Relaxed point defects in LaTaO4 (P21)

Each is one defect in a periodic cell, named by the atoms that it adds and removes. Nearby atoms may have rearranged, and its site needn't be the most stable one. Unless it was free, the lattice is the bulk crystal's, which may come from another functional.

One O vacancy (La8O31Ta8, charge +2), loosely relaxed in r2SCAN:
47
Lattice="-5.7957 0 -7.5829 7.7517 -5.5936 -0.0053 -7.7517 -5.5936 0.0053" pbc="T T T"
Ta -0.686 -5.366 -7.256
Ta -8.424 -5.287 -7.209
O -1.661 -3.51 -7.198
O -9.413 -3.491 -7.118
O 0.565 -6.812 -7.039
O -7.145 -6.759 -6.938
O -6.887 -4.108 -6.799
O -6.961 -9.735 -6.698
La -4.935 -5.452 -6.45
La 2.69 -5.551 -6.349
O -3.787 -7.623 -6.02
O -3.714 -2.093 -6.034
O -8.99 -5.651 -5.371
O -1.293 -5.581 -5.397
La -0.387 -2.717 -5.162
La 0.075 -8.22 -5
O -5.203 -9.404 -4.529
O -5.312 -3.959 -4.54
O 1.973 -6.863 -4.369
O -2.305 -9.158 -4.087
Ta -3.849 -8.168 -4.116
Ta -4.15 -2.479 -4.128
O -2.491 -3.486 -4.024
O -3.663 -6.209 -3.745
O -3.323 -0.698 -3.538
Ta -9.306 -5.412 -3.408
Ta -1.742 -5.35 -3.436
O -8.2 -6.925 -3.157
O -0.098 -4.29 -3.213
O -0.926 -6.996 -3.085
O -7.729 -4.208 -3.098
La 2.122 -5.274 -2.53
La -5.637 -5.206 -2.407
O -4.468 -8.38 -2.222
O -4.573 -2.874 -2.182
O -2.17 -4.911 -1.573
O -2.028 -10.559 -1.546
La -0.721 -2.8 -1.252
La -0.73 -8.375 -1.136
O -6.606 -6.865 -0.857
O 1.132 -6.878 -0.895
O 1.409 -3.935 -0.592
O 1.404 -9.542 -0.478
O -4.124 -6.282 -0.406
O 3.574 -6.271 -0.445
Ta 2.675 -2.432 -0.356
Ta 2.673 -8.057 -0.31

One O vacancy (La8O31Ta8), relaxed in r2SCAN:
47
Lattice="-5.7957 0 -7.5829 7.7517 -5.5936 -0.0053 -7.7517 -5.5936 0.0053" pbc="T T T"
Ta -0.704 -5.3 -7.277
Ta -8.437 -5.3 -7.247
O -9.384 -3.516 -7.168
O -1.648 -3.487 -7.175
O 0.544 -6.775 -7.069
O -7.155 -6.778 -7.03
O -6.936 -9.72 -6.734
O -6.915 -4.123 -6.733
La -5.03 -5.597 -6.383
La 2.682 -5.573 -6.336
O -3.691 -7.663 -6.036
O -3.709 -2.063 -6.017
O -8.996 -5.695 -5.398
O -1.272 -5.625 -5.401
La -7.859 -8.205 -5.053
La -0.075 -8.161 -5.05
O -5.249 -9.556 -4.53
O -5.171 -4.047 -4.547
O 1.959 -6.95 -4.393
O -2.371 -9.091 -4.138
Ta -4.098 -8.119 -4.067
Ta -4.134 -2.525 -4.087
O -2.406 -3.437 -4.008
O -3.46 -6.232 -3.571
O -3.388 -0.644 -3.571
Ta -9.412 -5.313 -3.47
Ta -1.706 -5.323 -3.455
O -7.753 -4.158 -3.162
O -0.03 -4.201 -3.171
O -0.713 -6.884 -3.072
O -8.32 -6.837 -3.075
La -5.698 -5.316 -2.493
La 2.06 -5.331 -2.532
O -4.579 -8.401 -2.211
O -4.55 -2.88 -2.197
O -2.091 -10.467 -1.569
O -2.082 -4.898 -1.559
La -0.72 -8.388 -1.207
La -0.722 -2.798 -1.231
O 1.138 -6.908 -0.895
O 1.124 -1.288 -0.829
O 1.4 -9.562 -0.5
O 3.601 -6.293 -0.461
O 1.406 -3.951 -0.532
O -4.13 -6.294 -0.45
Ta 2.653 -8.075 -0.277
Ta 2.644 -2.461 -0.277

One O vacancy (La8O31Ta8, charge +1, atomic moments summing to 0.4 μB), loosely relaxed in r2SCAN:
47
Lattice="-5.7957 0 -7.5829 7.7517 -5.5936 -0.0053 -7.7517 -5.5936 0.0053" pbc="T T T"
Ta -0.695 -5.329 -7.259
Ta -8.444 -5.294 -7.228
O -1.642 -3.485 -7.168
O 0.557 -6.79 -7.057
O -9.407 -3.503 -7.132
O -7.168 -6.77 -7.009
O -6.908 -4.118 -6.765
O -6.94 -9.725 -6.722
La -5.016 -5.552 -6.389
La 2.692 -5.563 -6.352
O -3.746 -7.645 -6.035
O -3.713 -2.075 -6.032
O -9 -5.665 -5.38
O -1.262 -5.595 -5.394
La -7.969 -8.239 -5.095
La 0.019 -8.199 -5.018
O -5.207 -9.516 -4.539
O -5.248 -3.991 -4.547
O 1.964 -6.908 -4.387
O -2.368 -9.094 -4.089
Ta -3.992 -8.131 -4.104
Ta -4.133 -2.503 -4.114
O -2.437 -3.453 -4.032
O -3.517 -6.206 -3.658
O -3.378 -0.658 -3.562
Ta -9.376 -5.363 -3.427
Ta -1.707 -5.334 -3.441
O -0.052 -4.228 -3.19
O -0.783 -6.926 -3.072
O -7.753 -4.193 -3.135
O -0.573 -1.299 -3.097
La -5.659 -5.287 -2.475
La 2.093 -5.304 -2.537
O -4.521 -8.391 -2.218
O -4.551 -2.881 -2.194
O -2.079 -10.492 -1.56
O -2.122 -4.895 -1.565
La -0.725 -8.39 -1.178
La -0.716 -2.806 -1.232
O -6.613 -6.885 -0.853
O 1.139 -6.896 -0.891
O 1.41 -9.563 -0.512
O 3.597 -6.289 -0.452
O 1.417 -3.961 -0.54
O -4.134 -6.284 -0.437
Ta 2.664 -8.072 -0.308
Ta 2.66 -2.458 -0.316
